Relaxed structures from a DFT study of atomic S adsorbed on bare Co(0001)

They can include metastable forms and reference structures, such as a clean host or a free molecule. Learned potentials proposed many of the starting structures, and made any amorphous part.

A slab (Co64S, net moment 103.7 μB), relaxed in rev-vdW-DF2 with the first 32 atoms held:
65
Lattice="9.8918 0 0 -4.9459 8.5665 0 0 0 23.0897" pbc="T T F"
Co 0 1.428 5.019
Co 2.473 1.428 5.019
Co 4.946 1.428 5.019
Co 7.419 1.428 5.019
Co -1.237 3.569 5.019
Co 1.237 3.569 5.019
Co 3.709 3.569 5.019
Co 6.182 3.569 5.019
Co -2.473 5.711 5.019
Co 0 5.711 5.019
Co 2.473 5.711 5.019
Co 4.946 5.711 5.019
Co -3.709 7.853 5.019
Co -1.237 7.853 5.019
Co 1.237 7.853 5.019
Co 3.709 7.853 5.019
Co 1.237 0.714 7.028
Co 3.709 0.714 7.028
Co 6.182 0.714 7.028
Co 8.656 0.714 7.028
Co 0 2.855 7.028
Co 2.473 2.855 7.028
Co 4.946 2.855 7.028
Co 7.419 2.855 7.028
Co -1.237 4.997 7.028
Co 1.237 4.997 7.028
Co 3.709 4.997 7.028
Co 6.182 4.997 7.028
Co -2.473 7.139 7.028
Co 0 7.139 7.028
Co 2.473 7.139 7.028
Co 4.946 7.139 7.028
Co 0 1.428 9.068
Co 2.472 1.429 9.058
Co 4.945 1.421 9.091
Co 7.421 1.428 9.055
Co -1.236 3.569 9.066
Co 1.236 3.569 9.068
Co 3.707 3.569 9.064
Co 6.183 3.569 9.064
Co -2.473 5.712 9.064
Co 0.001 5.709 9.055
Co 2.472 5.71 9.065
Co 4.946 5.712 9.069
Co -3.71 7.854 9.065
Co -1.232 7.856 9.091
Co 1.231 7.856 9.091
Co 3.71 7.854 9.065
Co 1.231 0.715 11.005
Co 8.656 0.715 11.005
Co -0.003 2.857 11.013
Co 2.47 2.859 11.005
Co 4.942 2.878 11.016
Co 7.417 2.859 11.002
Co -1.241 4.997 11.002
Co 1.236 4.996 11.005
Co 3.707 4.999 11.008
Co 6.181 4.998 11.008
Co -2.493 7.13 11.016
Co 2.487 7.131 11.017
Co 4.943 7.139 11.008
Co 3.675 0.734 11.072
Co 6.211 0.738 11.066
Co -0.006 7.101 11.066
S 0.014 8.558 12.685

A slab (Co64S, net moment 105.8 μB), relaxed in vdW-DF2 with the first 32 atoms held:
65
Lattice="10.2031 0 0 -5.1016 8.8362 0 0 0 23.8165" pbc="T T F"
Co 0 1.472 5.178
Co 2.55 1.472 5.178
Co 5.102 1.472 5.178
Co 7.652 1.472 5.178
Co -1.276 3.681 5.178
Co 1.276 3.681 5.178
Co 3.826 3.681 5.178
Co 6.377 3.681 5.178
Co -2.55 5.891 5.178
Co 0 5.891 5.178
Co 2.55 5.891 5.178
Co 5.102 5.891 5.178
Co -3.826 8.1 5.178
Co -1.276 8.1 5.178
Co 1.276 8.1 5.178
Co 3.826 8.1 5.178
Co 1.276 0.736 7.25
Co 3.826 0.736 7.25
Co 6.377 0.736 7.25
Co 8.928 0.736 7.25
Co 0 2.945 7.25
Co 2.55 2.945 7.25
Co 5.102 2.945 7.25
Co 7.652 2.945 7.25
Co -1.276 5.155 7.25
Co 1.276 5.155 7.25
Co 3.826 5.155 7.25
Co 6.377 5.155 7.25
Co -2.55 7.363 7.25
Co 0 7.363 7.25
Co 2.55 7.363 7.25
Co 5.102 7.363 7.25
Co 2.563 1.466 9.349
Co 7.659 1.464 9.346
Co 3.833 3.675 9.346
Co 6.388 3.675 9.345
Co -2.54 5.885 9.345
Co 0.011 5.889 9.346
Co 2.56 5.883 9.346
Co -3.816 8.097 9.347
Co 3.838 8.096 9.346
Co 0.01 1.468 9.354
Co 5.111 1.456 9.389
Co -1.266 3.676 9.352
Co 1.284 3.675 9.354
Co 5.111 5.885 9.356
Co -1.256 8.1 9.389
Co 1.278 8.098 9.39
Co 1.281 0.731 11.346
Co 8.943 0.73 11.345
Co 2.558 2.942 11.346
Co 7.665 2.941 11.342
Co 5.11 2.972 11.345
Co -1.267 5.146 11.342
Co 1.288 5.144 11.345
Co 3.836 5.147 11.347
Co 6.391 5.147 11.347
Co -2.569 7.342 11.345
Co 2.592 7.34 11.347
Co 5.112 7.358 11.347
Co 3.791 0.757 11.445
Co 6.429 0.755 11.442
Co 0.009 2.94 11.355
Co 0.01 7.308 11.442
S 0.016 8.826 13.093

A slab (Co64S, net moment 108.4 μB), relaxed in RPBE with the first 32 atoms held:
65
Lattice="10.0524 0 0 -5.0262 8.7056 0 0 0 23.4646" pbc="T T F"
Co 0 1.451 5.101
Co 2.513 1.451 5.101
Co 5.027 1.451 5.101
Co 7.539 1.451 5.101
Co -1.257 3.627 5.101
Co 1.257 3.627 5.101
Co 3.77 3.627 5.101
Co 6.282 3.627 5.101
Co -2.513 5.804 5.101
Co 0 5.804 5.101
Co 2.513 5.804 5.101
Co 5.026 5.804 5.101
Co -3.77 7.98 5.101
Co -1.257 7.98 5.101
Co 1.257 7.98 5.101
Co 3.77 7.98 5.101
Co 1.257 0.725 7.142
Co 3.77 0.725 7.142
Co 6.282 0.725 7.142
Co 8.796 0.725 7.142
Co 0 2.901 7.142
Co 2.513 2.901 7.142
Co 5.027 2.901 7.142
Co 7.539 2.901 7.142
Co -1.257 5.079 7.142
Co 1.257 5.079 7.142
Co 3.77 5.079 7.142
Co 6.282 5.079 7.142
Co -2.513 7.255 7.142
Co 0 7.255 7.142
Co 2.513 7.255 7.142
Co 5.027 7.255 7.142
Co 5.025 1.444 9.247
Co 7.536 1.45 9.214
Co -0.001 1.453 9.218
Co 2.512 1.452 9.216
Co -1.259 3.628 9.218
Co 1.254 3.627 9.218
Co 3.766 3.627 9.215
Co 6.281 3.628 9.214
Co -2.515 5.805 9.214
Co 0 5.807 9.214
Co 2.512 5.802 9.215
Co 5.025 5.805 9.224
Co -3.771 7.983 9.216
Co -1.251 7.984 9.247
Co 1.25 7.984 9.248
Co 3.771 7.982 9.215
Co 1.252 0.728 11.182
Co 8.799 0.726 11.181
Co -0.002 2.903 11.189
Co 2.509 2.905 11.182
Co 5.023 2.926 11.189
Co 7.54 2.903 11.179
Co -1.258 5.077 11.179
Co 1.258 5.075 11.181
Co 3.769 5.078 11.185
Co 6.285 5.077 11.184
Co -2.534 7.245 11.189
Co 2.536 7.242 11.19
Co 5.026 7.255 11.185
Co 3.736 0.745 11.262
Co 6.312 0.742 11.26
Co 0.001 7.22 11.26
S 0 8.705 12.895
